Relaxed structures from a DFT study of an O vacancy near the interface of Al2O3 on Si(001)

They can include metastable forms and reference structures, such as a clean host or a free molecule. Learned potentials proposed many of the starting structures, and made any amorphous part.

A periodic cell (Al54H4O92Si104, charge +1, net moment 1 μB), relaxed in r2SCAN:
254
Lattice="10.8885 0 0 0 10.8885 0 0.0498 0.3116 31.9149" pbc="T T T"
O 1.412 4.241 0.048
O 4.009 7.107 0.096
Si 0.195 5.287 0.517
Si 5.083 5.935 0.516
Si 5.984 10.432 0.502
Si 10.664 0.465 0.645
Si 8.343 2.59 0.573
Si 7.715 8.766 0.637
Si 2.534 3.188 0.675
Si 3.01 8.265 0.698
Si 1.349 6.965 1.783
Si 6.778 6.98 1.835
Si 6.843 1.336 1.851
Si 1.406 1.551 1.938
Si 9.538 4.172 1.891
Si 9.473 9.714 1.864
Si 4.083 4.343 1.957
Si 4.283 9.679 1.995
Si 5.49 2.848 3.142
Si 2.815 0.16 3.222
Si 8.176 5.6 3.164
Si 0.011 8.325 3.155
Si 8.188 0.136 3.347
Si 10.879 2.855 3.317
Si 2.681 5.661 3.287
Si 5.517 8.272 3.369
Si 6.831 4.221 4.538
Si 9.537 6.969 4.55
Si 1.395 9.677 4.538
Si 4.131 1.544 4.586
Si 1.364 4.252 4.631
Si 9.548 1.502 4.676
Si 4.079 6.957 4.658
Si 6.859 9.644 4.7
Si 5.468 5.564 5.944
Si 0.053 0.127 5.96
Si 5.468 0.165 5.981
Si 2.751 2.881 5.961
Si 8.174 2.895 5.973
Si 10.889 5.62 5.962
Si 2.728 8.341 5.972
Si 8.227 8.288 6.011
Si 1.396 1.502 7.321
Si 6.832 1.523 7.342
Si 4.114 4.23 7.319
Si 9.541 4.25 7.329
Si 6.827 6.924 7.326
Si 1.379 6.97 7.329
Si 4.095 9.687 7.332
Si 9.59 9.67 7.335
Si 2.738 0.145 8.708
Si 8.218 0.15 8.687
Si 0.018 2.866 8.682
Si 5.463 2.886 8.697
Si 2.76 5.596 8.679
Si 8.19 5.592 8.712
Si 0.04 8.327 8.712
Si 5.468 8.309 8.683
Si 4.108 1.512 10.031
Si 1.389 4.233 10.023
Si 9.551 6.981 10.046
Si 6.853 9.669 10.031
Si 9.556 1.508 10.079
Si 6.834 4.228 10.063
Si 4.121 6.942 10.06
Si 1.382 9.677 10.088
Si 5.509 0.178 11.369
Si 2.732 2.852 11.39
Si 8.165 2.858 11.446
Si 0.029 5.612 11.374
Si 5.519 5.61 11.447
Si 2.751 8.296 11.426
Si 8.199 8.323 11.443
Si 10.903 0.141 11.477
Si 4.151 4.173 12.698
Si 9.528 4.289 12.71
Si 4.172 9.688 12.675
Si 1.391 1.519 12.804
Si 6.817 1.484 12.837
Si 1.368 6.933 12.779
Si 6.891 6.963 12.851
Si 9.507 9.685 12.853
Si 2.806 5.519 14.024
Si 10.83 2.938 14.071
Si 5.52 8.425 14.117
Si 2.845 10.994 14.071
Si 5.437 2.861 14.187
Si 8.261 5.568 14.24
Si 10.868 8.274 14.176
Si 8.135 0.147 14.289
Si 4.148 6.965 15.261
Si 1.434 4.179 15.373
Si 1.425 9.676 15.37
Si 9.486 1.652 15.528
Si 6.822 4.192 15.548
Si 4.089 1.468 15.571
Si 9.589 6.938 15.684
Si 6.755 9.686 15.728
Si 0.439 0.592 16.44
Si 2.145 2.273 16.598
Si 2.671 8.142 16.628
Si 5.677 5.902 16.666
Si 0.515 5.803 16.773
Si 7.97 8.099 17.043
Si 5.579 0.435 17.129
Si 7.949 2.723 17.07
O 1.567 7.021 17.145
O 6.846 6.905 17.285
O 6.955 1.384 17.525
H 4.886 5.36 17.787
O 3.604 8.718 17.795
H 0.108 0.288 17.858
O 0.437 5.038 18.211
O 2.205 2.352 18.252
O 8.529 8.756 18.395
O 8.301 3.352 18.486
O 5.175 0.381 18.755
Al 1.621 0.858 19.318
Al 1.053 3.634 19.275
O 1.518 10.034 19.276
Al 7.026 0.882 19.443
Al 3.753 8.266 19.461
O 8.787 0.611 19.615
O 2.497 4.669 19.618
O 5.454 7.621 19.589
O 0.34 2.053 19.68
O 5.408 4.709 19.828
Al 1.174 6.054 19.781
O 7.932 5.612 19.868
Al 8.659 9.63 19.945
Al 6.267 6.155 20.044
O 2.265 7.479 19.999
O 10.708 7.217 20.099
Al 7.656 3.777 20.174
O 6.591 2.304 20.326
O 6.915 10.15 20.311
Al 0.876 8.792 20.365
Al 4.431 0.206 20.453
O 2.89 1.058 20.544
Al 9.841 1.594 20.647
Al 3.908 4.431 20.599
O 0.258 4.693 20.578
Al 9.148 6.614 20.717
O 4.293 9.394 20.713
O 10.191 9.641 20.806
Al 6.037 8.7 20.986
O 8.109 8.103 21.088
O 9.09 3.126 21.183
O 4.146 3.04 21.657
O 6.116 6.638 21.785
O 5.256 0.732 21.933
O 10.653 0.935 22.047
O 3.423 5.509 22.018
Al 2.798 1.94 22.082
Al 5.865 2.505 22.087
O 6.945 4.064 22.055
O 1.398 9.226 22.12
Al 10.482 4.42 22.176
O 9.109 5.677 22.246
O 1.526 3.164 22.371
Al 10.653 10.043 22.526
O 6.237 9.145 22.744
Al 4.671 6.477 22.766
O 7.392 1.675 22.914
Al 8.235 8.445 22.887
Al 6.694 10.936 22.916
Al 8.348 3.125 22.99
Al 2.199 4.666 23.006
O 0.744 5.624 23.071
Al 7.242 5.578 23.103
O 10.023 8.312 23.184
O 8.38 10.22 23.228
O 4 7.971 23.269
O 2.178 0.929 23.361
Al 2.454 8.788 23.419
O 10.09 3.156 23.48
Al 0.421 1.771 23.57
O 5.338 2.741 23.994
O 5.508 5.573 23.991
Al 0.043 7.009 23.964
O 7.674 7.152 23.951
O 7.967 4.359 24.314
Al 5.006 9.2 24.273
O 10.733 10.854 24.255
O 3.011 4.143 24.459
O 5.791 10.837 24.516
O 1.492 7.865 24.593
Al 4.781 4.211 24.728
O 3.257 9.803 24.687
Al 9.123 10.491 24.836
Al 2.24 0.46 25.11
Al 5.177 1.438 25.138
O 1.088 2.045 25.346
O 10.276 6.171 25.368
Al 8.874 5.096 25.591
Al 7.403 7.701 25.63
O 5.715 8.296 25.641
O 3.529 1.591 25.719
O 8.565 9.047 25.69
Al 2.362 3.158 25.884
O 8.525 0.578 26.202
Al 2.005 8.429 26.232
O 7.721 6.132 26.438
O 1.484 10.22 26.427
O 4.52 4.346 26.506
O 5.959 2.047 26.62
O 1.871 4.909 26.632
O 9.853 4.248 26.814
O 3.482 7.452 26.782
Al 0.278 5.745 26.937
Al 3.441 5.717 27.096
O 0.808 7.515 27.21
Al 7.483 1.513 27.284
Al 8.224 9.821 27.346
Al 5.206 8.148 27.419
O 2.761 2.881 27.739
Al 4.764 2.86 27.705
O 7.245 8.346 27.685
Al 0.422 10.883 27.701
Al 9.531 2.913 27.877
O 9.953 9.743 27.929
Al 7.607 6.636 28.156
O 10.592 1.531 28.292
O 5.658 6.56 28.253
O 7.116 10.99 28.292
O 4.718 9.488 28.354
O 9.43 6.906 28.515
Al 10.63 8.158 28.481
O 0.479 5.196 28.709
O 4.428 1.383 28.817
Al 1.907 4.203 28.805
O 5.73 3.754 28.936
O 3.369 5.238 28.863
O 1.784 10.956 28.926
Al 2.691 1.558 28.97
Al 5.485 10.802 29.127
O 7.936 5.26 29.272
Al 5.075 5.369 29.405
Al 7.424 3.624 29.547
O 9.677 3.46 29.601
Al 9.777 5.419 29.582
O 1.569 2.723 29.853
O 0.536 8.583 29.903
Al 10.78 2.082 30.106
Al 1.368 9.958 30.364
O 5.689 10.928 30.856
O 0.341 0.448 30.995
O 5.535 5.571 31.034
O 7.485 3.193 31.201
O 10.232 5.96 31.161
H 8.177 8.699 31.167
H 3.382 2.875 31.497
O 2.582 9.645 31.506
O 9.757 2.02 31.868

A periodic cell (Al54H4O92Si104, charge +2), relaxed in r2SCAN:
254
Lattice="10.8885 0 0 0 10.8885 0 0.0498 0.3116 31.9149" pbc="T T T"
O 9.69 1.693 -0.002
O 4.068 7.025 0.008
O 1.443 4.233 0.053
Si 0.22 5.274 0.515
Si 5.145 5.897 0.533
Si 6.035 10.419 0.468
Si 10.685 0.47 0.628
Si 3.065 8.209 0.621
Si 7.769 8.751 0.599
Si 8.416 2.59 0.703
Si 2.552 3.16 0.653
Si 1.406 6.939 1.756
Si 6.85 6.962 1.813
Si 9.525 9.688 1.842
Si 6.892 1.286 1.879
Si 1.439 1.528 1.935
Si 4.122 4.294 1.94
Si 4.328 9.632 1.939
Si 9.628 4.159 1.958
Si 5.536 2.809 3.142
Si 0.065 8.3 3.131
Si 2.86 0.118 3.186
Si 8.224 5.579 3.176
Si 2.732 5.637 3.268
Si 5.557 8.242 3.34
Si 8.241 0.084 3.353
Si 0.064 2.825 3.353
Si 6.867 4.197 4.532
Si 9.587 6.955 4.539
Si 1.438 9.653 4.518
Si 4.165 1.505 4.566
Si 1.429 4.232 4.637
Si 4.124 6.932 4.639
Si 9.589 1.47 4.674
Si 6.9 9.603 4.689
Si 5.506 5.539 5.939
Si 0.096 0.096 5.956
Si 5.506 0.133 5.967
Si 2.802 2.847 5.96
Si 8.212 2.868 5.966
Si 0.045 5.598 5.955
Si 2.767 8.316 5.956
Si 8.269 8.258 6.01
Si 1.429 1.479 7.311
Si 6.863 1.499 7.327
Si 4.152 4.206 7.311
Si 9.577 4.229 7.316
Si 6.863 6.9 7.316
Si 1.414 6.953 7.316
Si 9.624 9.649 7.327
Si 4.127 9.665 7.319
Si 2.769 0.122 8.703
Si 8.247 0.13 8.68
Si 0.049 2.843 8.676
Si 5.498 2.861 8.694
Si 2.791 5.574 8.671
Si 8.222 5.567 8.708
Si 0.072 8.304 8.708
Si 5.5 8.286 8.676
Si 4.133 1.495 10.02
Si 1.414 4.216 10.01
Si 4.146 6.925 10.047
Si 9.576 6.963 10.035
Si 6.877 9.653 10.019
Si 9.578 1.493 10.066
Si 6.861 4.208 10.054
Si 1.407 9.661 10.079
Si 5.53 0.159 11.367
Si 2.755 2.836 11.388
Si 8.188 2.84 11.447
Si 0.052 5.592 11.369
Si 5.537 5.59 11.445
Si 2.776 8.279 11.424
Si 8.221 8.307 11.439
Si 0.033 0.125 11.471
Si 4.168 4.157 12.695
Si 9.546 4.277 12.701
Si 4.188 9.677 12.671
Si 1.404 1.507 12.792
Si 6.828 1.473 12.828
Si 1.386 6.92 12.766
Si 6.905 6.95 12.838
Si 9.519 9.68 12.842
Si 2.818 5.505 14.03
Si 10.838 2.921 14.074
Si 5.534 8.414 14.122
Si 2.857 10.987 14.071
Si 5.449 2.848 14.199
Si 8.274 5.555 14.236
Si 10.882 8.263 14.166
Si 8.142 11.024 14.291
Si 4.166 6.947 15.255
Si 1.444 4.16 15.366
Si 1.429 9.672 15.354
Si 9.486 1.639 15.524
Si 6.841 4.182 15.542
Si 4.087 1.463 15.574
Si 9.596 6.935 15.661
Si 6.754 9.69 15.726
Si 0.429 0.568 16.45
Si 2.134 2.258 16.62
Si 2.681 8.139 16.623
Si 5.69 5.887 16.675
Si 0.519 5.796 16.765
Si 7.979 8.098 17.044
Si 7.953 2.712 17.093
O 1.573 7.014 17.101
Si 5.569 0.442 17.158
O 6.86 6.902 17.256
O 6.943 1.389 17.527
H 4.917 5.331 17.799
O 3.608 8.72 17.783
H 0.068 0.247 17.854
O 0.425 5.035 18.189
O 2.191 2.35 18.262
O 8.544 8.762 18.378
O 8.319 3.356 18.492
O 5.148 0.397 18.767
Al 1.607 0.868 19.341
Al 0.993 3.65 19.305
O 1.515 10.046 19.253
Al 7.003 0.879 19.484
Al 3.754 8.263 19.457
O 8.762 0.612 19.62
O 5.454 7.624 19.567
O 0.31 2.052 19.678
O 2.438 4.673 19.654
O 5.34 4.74 19.825
Al 1.148 6.068 19.802
O 7.909 5.605 19.877
Al 8.642 9.618 19.948
O 2.251 7.487 19.97
Al 6.243 6.152 20.063
O 10.691 7.238 20.09
Al 7.674 3.776 20.202
O 6.578 2.33 20.322
O 6.898 10.127 20.282
Al 0.866 8.806 20.351
Al 4.394 0.209 20.482
O 0.153 4.733 20.547
O 2.859 1.069 20.571
Al 3.864 4.447 20.625
Al 9.819 1.581 20.662
Al 9.151 6.588 20.734
O 4.277 9.391 20.71
O 10.185 9.659 20.782
Al 6.023 8.692 20.991
O 8.105 8.095 21.081
O 9.082 3.112 21.203
O 4.122 3.051 21.672
O 6.092 6.674 21.782
O 5.266 0.74 21.919
O 3.406 5.542 22.03
O 10.631 0.929 22.056
Al 2.727 2.003 22.08
Al 5.845 2.522 22.104
O 6.933 4.078 22.061
O 1.384 9.235 22.104
Al 10.506 4.397 22.194
O 1.495 3.275 22.282
O 9.097 5.659 22.266
Al 10.63 10.03 22.513
O 6.212 9.162 22.744
Al 4.662 6.498 22.778
O 7.373 1.69 22.923
Al 8.205 8.44 22.884
Al 6.678 10.952 22.938
Al 8.338 3.134 23.017
Al 2.185 4.714 23.026
Al 7.237 5.577 23.125
O 0.722 5.651 23.077
O 9.997 8.313 23.162
O 8.361 10.217 23.206
O 3.974 7.981 23.283
O 2.112 1.011 23.368
Al 2.422 8.787 23.416
O 10.082 3.139 23.501
Al 0.339 1.711 23.633
O 5.318 2.764 24.009
O 5.494 5.579 23.988
Al 10.879 7.014 23.982
O 7.643 7.154 23.955
O 7.949 4.361 24.339
Al 4.974 9.23 24.266
O 10.71 10.831 24.25
O 2.983 4.153 24.474
O 5.755 10.866 24.52
O 1.446 7.886 24.592
O 3.224 9.848 24.635
Al 4.763 4.233 24.753
Al 9.101 10.44 24.818
Al 2.224 0.474 25.106
Al 5.157 1.469 25.168
O 1.035 2.025 25.383
O 10.206 6.185 25.378
Al 7.377 7.706 25.641
O 5.694 8.332 25.633
O 3.494 1.612 25.71
Al 8.812 5.1 25.651
O 8.593 8.992 25.678
Al 2.308 3.152 25.882
O 8.426 0.515 26.121
Al 1.938 8.461 26.232
O 1.463 10.244 26.42
O 4.494 4.452 26.525
O 7.642 6.142 26.481
O 5.928 2.124 26.642
O 1.771 4.91 26.617
O 3.436 7.51 26.747
O 9.794 4.334 26.919
Al 0.18 5.781 26.976
Al 3.31 5.774 27.009
Al 7.514 1.576 27.222
O 0.761 7.545 27.211
Al 8.202 9.871 27.305
Al 5.178 8.236 27.401
O 2.774 2.94 27.724
Al 4.771 2.962 27.74
O 7.227 8.399 27.673
Al 0.4 10.939 27.689
O 9.932 9.789 27.911
Al 9.403 2.959 27.957
Al 7.585 6.699 28.193
O 10.605 1.586 28.292
O 5.614 6.708 28.329
O 4.69 9.582 28.327
O 7.111 11.05 28.256
O 9.407 6.915 28.515
Al 10.585 8.197 28.481
O 0.459 5.281 28.744
O 4.45 1.471 28.845
Al 1.837 4.237 28.75
O 3.197 5.408 28.811
Al 2.707 1.602 28.945
O 1.798 10.997 28.904
O 5.526 3.946 29.049
Al 5.508 10.879 29.09
O 7.883 5.373 29.41
Al 4.823 5.585 29.359
Al 9.754 5.397 29.613
O 9.75 3.505 29.652
O 1.61 2.768 29.844
O 0.491 8.639 29.904
Al 10.817 2.129 30.056
Al 6.82 4.29 30.216
Al 1.39 9.984 30.328
O 5.727 10.951 30.837
O 0.392 0.493 30.994
O 5.6 5.507 30.981
H 8.237 8.665 31.137
O 10.215 5.964 31.204
O 2.625 9.582 31.436
H 3.408 2.846 31.484
O 7.483 3.384 31.454

A periodic cell (Al54H4O92Si104, charge +2), relaxed in r2SCAN:
254
Lattice="10.8885 0 0 0 10.8885 0 0.0498 0.3116 31.9149" pbc="T T T"
O 1.416 4.245 0.043
O 4.006 7.108 0.092
Si 0.194 5.284 0.507
Si 5.08 5.935 0.506
Si 5.982 10.43 0.496
Si 10.661 0.462 0.638
Si 8.339 2.587 0.561
Si 7.715 8.765 0.626
Si 2.536 3.188 0.665
Si 3.006 8.268 0.687
Si 6.841 1.336 1.844
Si 1.347 6.966 1.771
Si 6.776 6.981 1.824
Si 1.406 1.551 1.927
Si 9.536 4.17 1.88
Si 9.47 9.712 1.857
Si 4.08 4.345 1.951
Si 4.281 9.677 1.988
Si 5.489 2.848 3.135
Si 0.009 8.324 3.147
Si 2.814 0.161 3.214
Si 8.175 5.6 3.154
Si 8.186 0.136 3.34
Si 10.878 2.855 3.307
Si 2.677 5.664 3.28
Si 5.517 8.271 3.362
Si 6.83 4.221 4.526
Si 9.536 6.968 4.537
Si 1.394 9.677 4.527
Si 4.13 1.544 4.575
Si 1.362 4.252 4.618
Si 4.078 6.957 4.647
Si 9.548 1.502 4.664
Si 6.858 9.643 4.689
Si 5.468 5.564 5.938
Si 0.052 0.126 5.955
Si 5.466 0.166 5.975
Si 2.75 2.882 5.955
Si 8.174 2.896 5.966
Si 10.887 5.621 5.957
Si 2.726 8.343 5.967
Si 8.227 8.287 6.006
Si 1.395 1.503 7.31
Si 6.832 1.523 7.33
Si 4.113 4.231 7.308
Si 9.541 4.25 7.319
Si 6.827 6.925 7.314
Si 1.379 6.971 7.318
Si 4.095 9.688 7.324
Si 9.59 9.67 7.325
Si 2.737 0.148 8.706
Si 8.217 0.151 8.684
Si 0.018 2.866 8.68
Si 5.463 2.887 8.693
Si 2.76 5.598 8.676
Si 8.188 5.593 8.709
Si 0.04 8.327 8.709
Si 5.469 8.31 8.681
Si 4.109 1.513 10.022
Si 1.39 4.233 10.014
Si 9.551 6.981 10.037
Si 6.854 9.67 10.024
Si 9.556 1.509 10.069
Si 6.834 4.227 10.054
Si 4.122 6.943 10.052
Si 1.383 9.678 10.079
Si 5.508 0.179 11.37
Si 2.735 2.854 11.393
Si 8.164 2.859 11.447
Si 0.03 5.611 11.372
Si 5.516 5.609 11.449
Si 2.754 8.3 11.427
Si 8.201 8.324 11.444
Si 10.902 0.142 11.475
Si 4.155 4.17 12.699
Si 9.529 4.29 12.703
Si 4.173 9.692 12.674
Si 1.392 1.519 12.796
Si 6.814 1.487 12.831
Si 1.37 6.935 12.77
Si 6.891 6.962 12.843
Si 9.507 9.691 12.846
Si 2.807 5.521 14.029
Si 10.827 2.936 14.072
Si 5.521 8.429 14.123
Si 2.846 11 14.079
Si 5.44 2.862 14.203
Si 8.261 5.567 14.242
Si 10.872 8.279 14.174
Si 8.132 0.148 14.291
Si 4.157 6.959 15.257
Si 1.438 4.172 15.364
Si 1.425 9.681 15.367
Si 9.484 1.647 15.522
Si 4.087 1.472 15.581
Si 6.833 4.191 15.552
Si 9.592 6.942 15.666
Si 6.752 9.696 15.728
Si 0.429 0.583 16.453
Si 2.135 2.272 16.616
Si 2.68 8.147 16.632
Si 5.682 5.901 16.676
Si 0.52 5.806 16.763
Si 7.977 8.103 17.044
Si 7.959 2.716 17.089
O 1.571 7.025 17.118
Si 5.576 0.445 17.157
O 6.853 6.912 17.266
O 6.954 1.388 17.532
H 4.899 5.355 17.799
O 3.617 8.716 17.794
H 0.076 0.275 17.861
O 0.439 5.037 18.186
O 2.196 2.359 18.262
O 8.549 8.765 18.38
O 8.34 3.346 18.491
O 5.169 0.389 18.773
Al 1.624 0.871 19.335
Al 1.003 3.654 19.303
O 1.524 10.05 19.262
Al 7.028 0.872 19.474
Al 3.771 8.258 19.465
O 8.788 0.605 19.623
O 5.47 7.615 19.587
O 0.333 2.052 19.699
O 2.448 4.676 19.66
O 5.361 4.732 19.819
Al 1.163 6.075 19.788
O 7.934 5.594 19.876
O 2.269 7.49 19.987
Al 8.669 9.609 19.951
Al 6.268 6.14 20.065
O 10.711 7.249 20.086
Al 7.702 3.764 20.196
O 6.604 2.319 20.321
O 6.926 10.126 20.298
Al 0.884 8.811 20.363
Al 4.413 0.209 20.482
O 0.15 4.749 20.533
O 2.875 1.063 20.573
Al 3.884 4.442 20.615
Al 9.845 1.564 20.673
Al 9.183 6.568 20.728
O 4.299 9.39 20.716
O 10.203 9.661 20.805
Al 6.045 8.692 20.988
O 8.138 8.083 21.083
O 9.112 3.102 21.208
O 4.139 3.044 21.665
O 6.132 6.646 21.792
O 5.29 0.73 21.922
O 3.442 5.539 22.024
O 10.648 0.926 22.083
Al 2.732 2.01 22.073
Al 5.869 2.511 22.091
O 6.957 4.064 22.052
O 1.405 9.239 22.124
O 1.506 3.292 22.244
Al 10.544 4.385 22.187
O 9.124 5.648 22.267
Al 10.645 10.029 22.537
O 6.248 9.146 22.741
Al 4.695 6.486 22.782
O 7.41 1.676 22.917
Al 8.24 8.432 22.881
Al 6.712 10.939 22.916
Al 8.368 3.126 23
Al 2.214 4.713 23.007
Al 7.263 5.569 23.109
O 0.757 5.657 23.061
O 10.03 8.312 23.186
O 8.393 10.211 23.222
O 4.011 7.971 23.286
O 2.126 1.037 23.386
Al 2.465 8.791 23.419
O 10.114 3.139 23.514
Al 0.353 1.702 23.664
O 5.349 2.739 23.989
O 5.518 5.562 23.997
Al 0.049 7.016 23.975
O 7.679 7.148 23.952
O 7.975 4.348 24.321
Al 5.016 9.215 24.266
O 10.715 10.841 24.286
O 2.999 4.114 24.442
O 5.821 10.841 24.519
O 1.5 7.881 24.604
O 3.28 9.869 24.61
Al 4.773 4.202 24.723
Al 9.098 10.477 24.847
Al 2.268 0.47 25.118
Al 5.193 1.44 25.136
O 1.071 2.015 25.422
O 10.283 6.166 25.371
Al 8.876 5.096 25.594
Al 7.393 7.694 25.63
O 5.709 8.301 25.641
O 3.544 1.605 25.724
O 8.555 9.037 25.699
Al 2.354 3.157 25.896
O 8.52 0.572 26.21
Al 1.986 8.405 26.26
O 7.721 6.13 26.439
O 1.513 10.202 26.422
O 4.506 4.339 26.499
O 5.965 2.047 26.622
O 1.871 4.91 26.621
O 9.852 4.247 26.82
O 3.475 7.45 26.784
Al 0.277 5.731 26.942
Al 3.438 5.712 27.098
O 0.796 7.5 27.228
Al 7.482 1.507 27.293
Al 5.203 8.145 27.421
Al 8.221 9.813 27.356
O 2.756 2.881 27.749
Al 4.757 2.85 27.697
O 7.237 8.341 27.695
Al 0.427 10.884 27.677
Al 9.533 2.908 27.878
O 9.96 9.739 27.922
O 5.651 6.551 28.247
Al 7.602 6.629 28.158
O 10.591 1.525 28.29
O 7.113 10.984 28.3
O 4.71 9.479 28.36
O 9.419 6.903 28.529
Al 10.619 8.153 28.494
O 0.478 5.185 28.713
O 4.424 1.374 28.812
Al 1.908 4.196 28.823
O 5.719 3.745 28.932
O 3.363 5.236 28.867
O 1.777 10.95 28.919
Al 2.689 1.55 28.969
Al 5.479 10.796 29.123
O 7.93 5.246 29.266
Al 5.072 5.36 29.4
Al 7.415 3.609 29.535
O 9.679 3.451 29.604
Al 9.77 5.408 29.579
O 1.571 2.711 29.866
O 0.526 8.573 29.919
Al 10.78 2.072 30.096
Al 1.362 9.953 30.356
O 5.681 10.928 30.856
O 0.335 0.442 30.992
O 5.533 5.566 31.03
O 7.478 3.186 31.194
O 10.223 5.954 31.16
H 8.181 8.697 31.158
H 3.393 2.877 31.494
O 2.578 9.652 31.503
O 9.752 2.015 31.872
